Relaxed crystal structures

LiSiON (Pna21), relaxed in r2SCAN:
{"group": "Pna2_1", "cell": {"a": 4.922, "b": 6.437, "c": 4.989}, "sites": [["Li", "4a", 0.077, 0.1346, 0], ["Si", "4a", 0.0635, 0.6148, 0.0137], ["N", "4a", 0.0506, 0.5936, 0.3486], ["O", "4a", 0.1115, 0.1681, 0.4183]]}

NaPN2 (Pna21), relaxed in r2SCAN:
{"group": "Pna2_1", "cell": {"a": 4.95, "b": 7.074, "c": 4.936}, "sites": [["Na", "4a", 0.0223, 0.1235, 0], ["P", "4a", 0.0432, 0.6247, 0.0213], ["N", "4a", 0.016, 0.5641, 0.3413], ["N", "4a", 0.1441, 0.1897, 0.4595]]}
